Relaxed surfaces of Cu7Ge2 (C2/m)

Miller indices refer to the conventional cell with roughly a = 8.1 Å, b = 3.7 Å, c = 7.7 Å, beta = 108.4°. A slab's termination, or an adsorbate's site, needn't be the most stable one. Unless it was free, the lattice is the bulk crystal's, which may come from another functional.

A (11-3) slab (28 Cu and 8 Ge atoms), relaxed in r2SCAN:
36
Lattice="4.4666 0 0 2.1951 11.6649 0 0 0 20.5345" pbc="T T F"
Ge 1.489 2.553 6.991
Ge 1.488 7.733 6.974
Cu 3.736 1.279 7.127
Cu 3.681 3.86 7.13
Cu 1.459 5.152 7.094
Cu 3.68 6.458 7.147
Cu 3.679 9.03 7.115
Cu 5.934 10.34 7.096
Cu 3.688 11.663 7.142
Cu 2.203 1.338 9.207
Cu 4.45 2.56 9.22
Cu 2.187 3.868 9.229
Ge 4.404 5.154 9.199
Cu 2.17 6.482 9.245
Cu 4.437 7.764 9.232
Cu 2.177 9.02 9.22
Ge 4.398 10.367 9.15
Cu 6.607 11.653 9.184
Cu 2.949 0.001 11.29
Ge 0.716 1.329 11.336
Cu 2.932 2.614 11.305
Cu 5.136 3.922 11.315
Cu 2.917 5.144 11.327
Cu 5.137 9.128 11.314
Cu 2.877 10.384 11.303
Cu 5.173 6.495 11.35
Ge 2.916 7.781 11.384
Cu 1.439 0.025 13.388
Cu 3.66 1.331 13.441
Cu 1.438 2.622 13.404
Cu 1.383 5.203 13.408
Cu 3.626 6.484 13.392
Cu 5.847 7.808 13.438
Cu 3.636 9.117 13.42
Ge 3.63 3.929 13.543
Ge 5.827 10.414 13.561

A (11-3) slab with H added as an adsorbate (56 Cu, 16 Ge and 1 H atoms), relaxed in r2SCAN with the first 36 atoms held:
73
Lattice="8.9331 0 0 2.1951 11.6649 0 0 0 20.5345" pbc="T T F"
Ge 1.489 2.553 5.741
Ge 5.956 2.553 5.741
Ge 1.488 7.733 5.724
Ge 5.954 7.733 5.724
Cu 1.459 5.152 5.844
Cu 5.926 5.152 5.844
Cu 5.934 10.34 5.846
Cu 10.4 10.34 5.846
Cu 3.736 1.279 5.877
Cu 8.202 1.279 5.877
Cu 3.681 3.86 5.88
Cu 8.148 3.86 5.88
Cu 3.68 6.458 5.897
Cu 8.147 6.458 5.897
Cu 3.679 9.03 5.865
Cu 8.145 9.03 5.865
Cu 3.688 11.663 5.892
Cu 8.155 11.663 5.892
Ge 4.404 5.154 7.949
Ge 8.87 5.154 7.949
Ge 4.398 10.367 7.9
Ge 8.865 10.367 7.9
Cu 6.607 11.653 7.934
Cu 11.074 11.653 7.934
Cu 2.203 1.338 7.957
Cu 6.669 1.338 7.957
Cu 4.45 2.56 7.97
Cu 8.916 2.56 7.97
Cu 2.187 3.868 7.979
Cu 6.654 3.868 7.979
Cu 2.17 6.482 7.995
Cu 6.636 6.482 7.995
Cu 4.437 7.764 7.982
Cu 8.904 7.764 7.982
Cu 2.177 9.02 7.97
Cu 6.643 9.02 7.97
Cu 2.953 0.007 10.028
Cu 7.349 10.393 10.036
Cu 9.63 11.657 10.041
Ge 0.727 1.311 10.081
Ge 5.195 1.328 10.077
Cu 2.938 2.622 10.055
Cu 7.411 2.608 10.053
Cu 5.141 3.915 10.056
Cu 9.615 3.917 10.057
Cu 7.389 5.135 10.071
Cu 2.928 5.166 10.11
Cu 5.171 6.49 10.096
Cu 9.628 6.491 10.091
Ge 2.916 7.771 10.105
Cu 5.136 9.127 10.08
Cu 9.583 9.116 10.062
Cu 2.88 10.345 10.085
Ge 7.346 7.77 10.155
Cu 1.455 0.004 12.14
Cu 5.923 0.025 12.131
Cu 1.443 2.607 12.146
Cu 5.919 2.611 12.148
Cu 5.865 5.167 12.137
Cu 8.085 6.472 12.14
Cu 3.674 1.342 12.185
Cu 8.143 1.32 12.19
Cu 1.367 5.194 12.155
Cu 3.615 6.461 12.193
Cu 10.28 7.801 12.16
Cu 3.638 9.11 12.245
Cu 8.082 9.119 12.17
Ge 3.625 3.915 12.299
Ge 8.104 3.914 12.293
Cu 5.84 7.795 12.257
Ge 10.29 10.409 12.316
Ge 5.86 10.457 12.287
H 4.304 7.726 13.075

A (11-3) slab with H added as an adsorbate (56 Cu, 16 Ge and 1 H atoms), relaxed in r2SCAN with the first 36 atoms held:
73
Lattice="8.9331 0 0 2.1951 11.6649 0 0 0 20.5345" pbc="T T F"
Ge 1.489 2.553 5.741
Ge 5.956 2.553 5.741
Ge 1.488 7.733 5.724
Ge 5.954 7.733 5.724
Cu 1.459 5.152 5.844
Cu 5.926 5.152 5.844
Cu 5.934 10.34 5.846
Cu 10.4 10.34 5.846
Cu 3.736 1.279 5.877
Cu 8.202 1.279 5.877
Cu 3.681 3.86 5.88
Cu 8.148 3.86 5.88
Cu 3.68 6.458 5.897
Cu 8.147 6.458 5.897
Cu 3.679 9.03 5.865
Cu 8.145 9.03 5.865
Cu 3.688 11.663 5.892
Cu 8.155 11.663 5.892
Ge 4.404 5.154 7.949
Ge 8.87 5.154 7.949
Ge 4.398 10.367 7.9
Ge 8.865 10.367 7.9
Cu 6.607 11.653 7.934
Cu 11.074 11.653 7.934
Cu 2.203 1.338 7.957
Cu 6.669 1.338 7.957
Cu 4.45 2.56 7.97
Cu 8.916 2.56 7.97
Cu 2.187 3.868 7.979
Cu 6.654 3.868 7.979
Cu 2.17 6.482 7.995
Cu 6.636 6.482 7.995
Cu 4.437 7.764 7.982
Cu 8.904 7.764 7.982
Cu 2.177 9.02 7.97
Cu 6.643 9.02 7.97
Cu 7.346 10.366 10.05
Cu 5.149 11.662 10.036
Cu 9.611 11.656 10.027
Ge 0.724 1.313 10.084
Ge 5.186 1.329 10.076
Cu 2.936 2.618 10.055
Cu 7.404 2.615 10.052
Cu 5.142 3.92 10.051
Cu 9.61 3.92 10.053
Cu 7.392 5.145 10.069
Cu 2.925 5.157 10.107
Cu 5.167 6.501 10.122
Cu 9.665 6.51 10.128
Ge 2.928 7.769 10.053
Ge 7.391 7.767 10.107
Cu 5.125 9.118 10.093
Cu 9.625 9.102 10.102
Cu 2.881 10.355 10.087
Cu 1.436 0.001 12.147
Cu 5.891 0.026 12.124
Cu 1.437 2.6 12.144
Cu 5.894 2.624 12.142
Cu 8.114 6.478 12.13
Cu 3.656 1.32 12.186
Cu 8.119 1.34 12.185
Cu 1.367 5.161 12.159
Cu 5.858 5.201 12.151
Cu 3.627 6.484 12.187
Cu 5.904 7.802 12.18
Cu 3.651 9.094 12.245
Cu 8.133 9.11 12.167
Ge 3.632 3.919 12.291
Ge 8.085 3.922 12.288
Cu 10.346 7.801 12.263
Ge 5.835 10.409 12.314
Ge 10.274 10.457 12.297
H 2.951 7.753 13.099

A (11-3) slab with H added as an adsorbate (56 Cu, 16 Ge and 1 H atoms), relaxed in r2SCAN with the first 36 atoms held:
73
Lattice="8.9331 0 0 2.1951 11.6649 0 0 0 20.5345" pbc="T T F"
Ge 1.489 2.553 5.741
Ge 5.956 2.553 5.741
Ge 1.488 7.733 5.724
Ge 5.954 7.733 5.724
Cu 1.459 5.152 5.844
Cu 5.926 5.152 5.844
Cu 5.934 10.34 5.846
Cu 10.4 10.34 5.846
Cu 3.736 1.279 5.877
Cu 8.202 1.279 5.877
Cu 3.681 3.86 5.88
Cu 8.148 3.86 5.88
Cu 3.68 6.458 5.897
Cu 8.147 6.458 5.897
Cu 3.679 9.03 5.865
Cu 8.145 9.03 5.865
Cu 3.688 11.663 5.892
Cu 8.155 11.663 5.892
Ge 4.404 5.154 7.949
Ge 8.87 5.154 7.949
Ge 4.398 10.367 7.9
Ge 8.865 10.367 7.9
Cu 6.607 11.653 7.934
Cu 11.074 11.653 7.934
Cu 2.203 1.338 7.957
Cu 6.669 1.338 7.957
Cu 4.45 2.56 7.97
Cu 8.916 2.56 7.97
Cu 2.187 3.868 7.979
Cu 6.654 3.868 7.979
Cu 2.17 6.482 7.995
Cu 6.636 6.482 7.995
Cu 4.437 7.764 7.982
Cu 8.904 7.764 7.982
Cu 2.177 9.02 7.97
Cu 6.643 9.02 7.97
Cu 2.931 2.603 10.047
Cu 2.878 10.375 10.036
Cu 7.35 10.389 10.041
Cu 5.146 11.648 10.035
Cu 9.614 11.656 10.036
Ge 0.718 1.317 10.074
Ge 5.191 1.339 10.079
Cu 7.406 2.609 10.051
Cu 5.142 3.934 10.085
Cu 9.608 3.927 10.059
Cu 7.374 5.144 10.096
Cu 2.93 5.152 10.106
Cu 5.172 6.487 10.059
Cu 9.639 6.492 10.085
Ge 7.366 7.771 10.146
Cu 5.144 9.105 10.086
Cu 9.605 9.113 10.064
Ge 2.933 7.755 10.154
Cu 1.429 0.024 12.129
Cu 5.897 0.022 12.126
Cu 1.422 2.606 12.141
Cu 8.136 6.483 12.141
Cu 3.654 1.306 12.182
Cu 8.117 1.332 12.185
Cu 5.899 2.633 12.156
Cu 1.398 5.197 12.162
Cu 5.849 5.209 12.218
Cu 3.641 6.47 12.205
Cu 10.326 7.8 12.186
Cu 8.108 9.116 12.161
Cu 3.607 9.152 12.16
Ge 3.602 3.865 12.281
Ge 8.099 3.93 12.286
Cu 5.852 7.823 12.251
Ge 5.826 10.403 12.307
Ge 10.281 10.424 12.306
H 5.138 6.538 13.082

A (11-3) slab with S added as an adsorbate (56 Cu, 16 Ge and 1 S atoms), relaxed in r2SCAN with the first 36 atoms held:
73
Lattice="8.9331 0 0 2.1951 11.6649 0 0 0 20.5345" pbc="T T F"
Ge 1.489 2.553 5.741
Ge 5.956 2.553 5.741
Ge 1.488 7.733 5.724
Ge 5.954 7.733 5.724
Cu 1.459 5.152 5.844
Cu 5.926 5.152 5.844
Cu 5.934 10.34 5.846
Cu 10.4 10.34 5.846
Cu 3.736 1.279 5.877
Cu 8.202 1.279 5.877
Cu 3.681 3.86 5.88
Cu 8.148 3.86 5.88
Cu 3.68 6.458 5.897
Cu 8.147 6.458 5.897
Cu 3.679 9.03 5.865
Cu 8.145 9.03 5.865
Cu 3.688 11.663 5.892
Cu 8.155 11.663 5.892
Ge 4.404 5.154 7.949
Ge 8.87 5.154 7.949
Ge 4.398 10.367 7.9
Ge 8.865 10.367 7.9
Cu 6.607 11.653 7.934
Cu 11.074 11.653 7.934
Cu 2.203 1.338 7.957
Cu 6.669 1.338 7.957
Cu 4.45 2.56 7.97
Cu 8.916 2.56 7.97
Cu 2.187 3.868 7.979
Cu 6.654 3.868 7.979
Cu 2.17 6.482 7.995
Cu 6.636 6.482 7.995
Cu 4.437 7.764 7.982
Cu 8.904 7.764 7.982
Cu 2.177 9.02 7.97
Cu 6.643 9.02 7.97
Cu 2.96 0 10.007
Cu 2.937 2.606 10.035
Cu 9.61 3.908 10.042
Cu 7.373 10.393 10.026
Cu 9.642 11.652 10.025
Ge 0.723 1.298 10.063
Ge 5.196 1.331 10.078
Cu 7.407 2.607 10.051
Cu 5.145 3.924 10.059
Cu 7.391 5.139 10.075
Cu 2.927 5.153 10.108
Cu 5.17 6.502 10.121
Cu 9.653 6.497 10.098
Ge 2.946 7.767 10.109
Cu 5.154 9.122 10.125
Cu 9.606 9.102 10.078
Cu 2.897 10.323 10.106
Ge 7.35 7.772 10.165
Cu 1.473 0.046 12.121
Cu 5.951 0.047 12.122
Cu 1.442 2.592 12.128
Cu 1.329 5.144 12.149
Cu 8.131 6.465 12.134
Cu 3.689 1.345 12.174
Cu 8.154 1.336 12.186
Cu 5.923 2.621 12.157
Cu 5.875 5.164 12.15
Cu 3.552 6.312 12.208
Cu 10.325 7.795 12.177
Cu 8.131 9.133 12.166
Ge 3.619 3.843 12.274
Ge 8.094 3.904 12.297
Cu 5.945 7.78 12.311
Cu 3.619 9.215 12.319
Ge 10.298 10.448 12.308
Ge 5.904 10.505 12.256
S 4.271 7.653 13.776

A (11-3) slab with S added as an adsorbate (56 Cu, 16 Ge and 1 S atoms), relaxed in r2SCAN with the first 36 atoms held:
73
Lattice="8.9331 0 0 2.1951 11.6649 0 0 0 20.5345" pbc="T T F"
Ge 1.489 2.553 5.741
Ge 5.956 2.553 5.741
Ge 1.488 7.733 5.724
Ge 5.954 7.733 5.724
Cu 1.459 5.152 5.844
Cu 5.926 5.152 5.844
Cu 5.934 10.34 5.846
Cu 10.4 10.34 5.846
Cu 3.736 1.279 5.877
Cu 8.202 1.279 5.877
Cu 3.681 3.86 5.88
Cu 8.148 3.86 5.88
Cu 3.68 6.458 5.897
Cu 8.147 6.458 5.897
Cu 3.679 9.03 5.865
Cu 8.145 9.03 5.865
Cu 3.688 11.663 5.892
Cu 8.155 11.663 5.892
Ge 4.404 5.154 7.949
Ge 8.87 5.154 7.949
Ge 4.398 10.367 7.9
Ge 8.865 10.367 7.9
Cu 6.607 11.653 7.934
Cu 11.074 11.653 7.934
Cu 2.203 1.338 7.957
Cu 6.669 1.338 7.957
Cu 4.45 2.56 7.97
Cu 8.916 2.56 7.97
Cu 2.187 3.868 7.979
Cu 6.654 3.868 7.979
Cu 2.17 6.482 7.995
Cu 6.636 6.482 7.995
Cu 4.437 7.764 7.982
Cu 8.904 7.764 7.982
Cu 2.177 9.02 7.97
Cu 6.643 9.02 7.97
Cu 2.937 2.593 10.037
Cu 5.15 3.905 10.045
Cu 7.359 10.36 10.029
Cu 5.155 11.648 10.024
Cu 9.616 11.648 10.001
Ge 0.722 1.306 10.07
Ge 5.191 1.323 10.067
Cu 7.413 2.614 10.051
Cu 9.618 3.923 10.057
Cu 2.931 5.135 10.11
Cu 7.401 5.139 10.053
Cu 5.169 6.484 10.118
Cu 9.665 6.512 10.135
Ge 2.936 7.747 10.125
Ge 7.36 7.766 10.121
Cu 5.122 9.11 10.108
Cu 9.629 9.07 10.147
Cu 2.885 10.333 10.103
Cu 1.444 0.034 12.128
Cu 5.895 0.022 12.103
Cu 1.441 2.602 12.133
Cu 5.917 2.595 12.143
Cu 5.91 5.141 12.132
Cu 8.088 6.476 12.118
Cu 3.664 1.292 12.176
Cu 8.134 1.346 12.172
Cu 1.363 5.155 12.17
Cu 3.68 6.289 12.217
Cu 5.852 7.776 12.221
Cu 8.094 9.102 12.174
Ge 3.651 3.803 12.272
Ge 8.111 3.915 12.299
Cu 10.316 7.783 12.349
Cu 3.666 9.186 12.306
Ge 5.862 10.42 12.306
Ge 10.257 10.481 12.264
S 3.084 7.653 13.819

A (11-3) slab with S added as an adsorbate (56 Cu, 16 Ge and 1 S atoms), relaxed in r2SCAN with the first 36 atoms held:
73
Lattice="8.9331 0 0 2.1951 11.6649 0 0 0 20.5345" pbc="T T F"
Ge 1.489 2.553 5.741
Ge 5.956 2.553 5.741
Ge 1.488 7.733 5.724
Ge 5.954 7.733 5.724
Cu 1.459 5.152 5.844
Cu 5.926 5.152 5.844
Cu 5.934 10.34 5.846
Cu 10.4 10.34 5.846
Cu 3.736 1.279 5.877
Cu 8.202 1.279 5.877
Cu 3.681 3.86 5.88
Cu 8.148 3.86 5.88
Cu 3.68 6.458 5.897
Cu 8.147 6.458 5.897
Cu 3.679 9.03 5.865
Cu 8.145 9.03 5.865
Cu 3.688 11.663 5.892
Cu 8.155 11.663 5.892
Ge 4.404 5.154 7.949
Ge 8.87 5.154 7.949
Ge 4.398 10.367 7.9
Ge 8.865 10.367 7.9
Cu 6.607 11.653 7.934
Cu 11.074 11.653 7.934
Cu 2.203 1.338 7.957
Cu 6.669 1.338 7.957
Cu 4.45 2.56 7.97
Cu 8.916 2.56 7.97
Cu 2.187 3.868 7.979
Cu 6.654 3.868 7.979
Cu 2.17 6.482 7.995
Cu 6.636 6.482 7.995
Cu 4.437 7.764 7.982
Cu 8.904 7.764 7.982
Cu 2.177 9.02 7.97
Cu 6.643 9.02 7.97
Cu 2.933 2.606 10.025
Cu 7.419 2.605 10.043
Cu 9.615 3.923 10.04
Cu 9.618 9.115 10.048
Cu 2.887 10.369 10.041
Cu 7.358 10.406 10.033
Cu 5.148 11.659 10.015
Cu 9.624 11.654 10.037
Ge 0.726 1.307 10.071
Ge 5.195 1.344 10.067
Cu 5.149 3.949 10.092
Cu 7.374 5.138 10.112
Cu 2.933 5.172 10.123
Cu 9.633 6.495 10.094
Ge 2.947 7.753 10.148
Ge 7.376 7.783 10.132
Cu 5.155 9.117 10.091
Cu 5.191 6.506 10.154
Cu 1.446 0.018 12.133
Cu 5.92 0.037 12.127
Cu 1.419 2.594 12.126
Cu 5.918 2.605 12.14
Cu 8.165 9.161 12.14
Cu 3.666 1.324 12.165
Cu 8.133 1.318 12.188
Ge 3.586 3.852 12.235
Cu 1.36 5.186 12.16
Cu 8.115 6.495 12.153
Cu 10.305 7.806 12.17
Cu 3.615 9.152 12.167
Ge 8.118 3.896 12.28
Cu 5.873 5.133 12.287
Cu 3.578 6.487 12.26
Cu 5.935 7.98 12.276
Ge 10.313 10.433 12.32
Ge 5.855 10.487 12.28
S 5.192 6.627 13.806
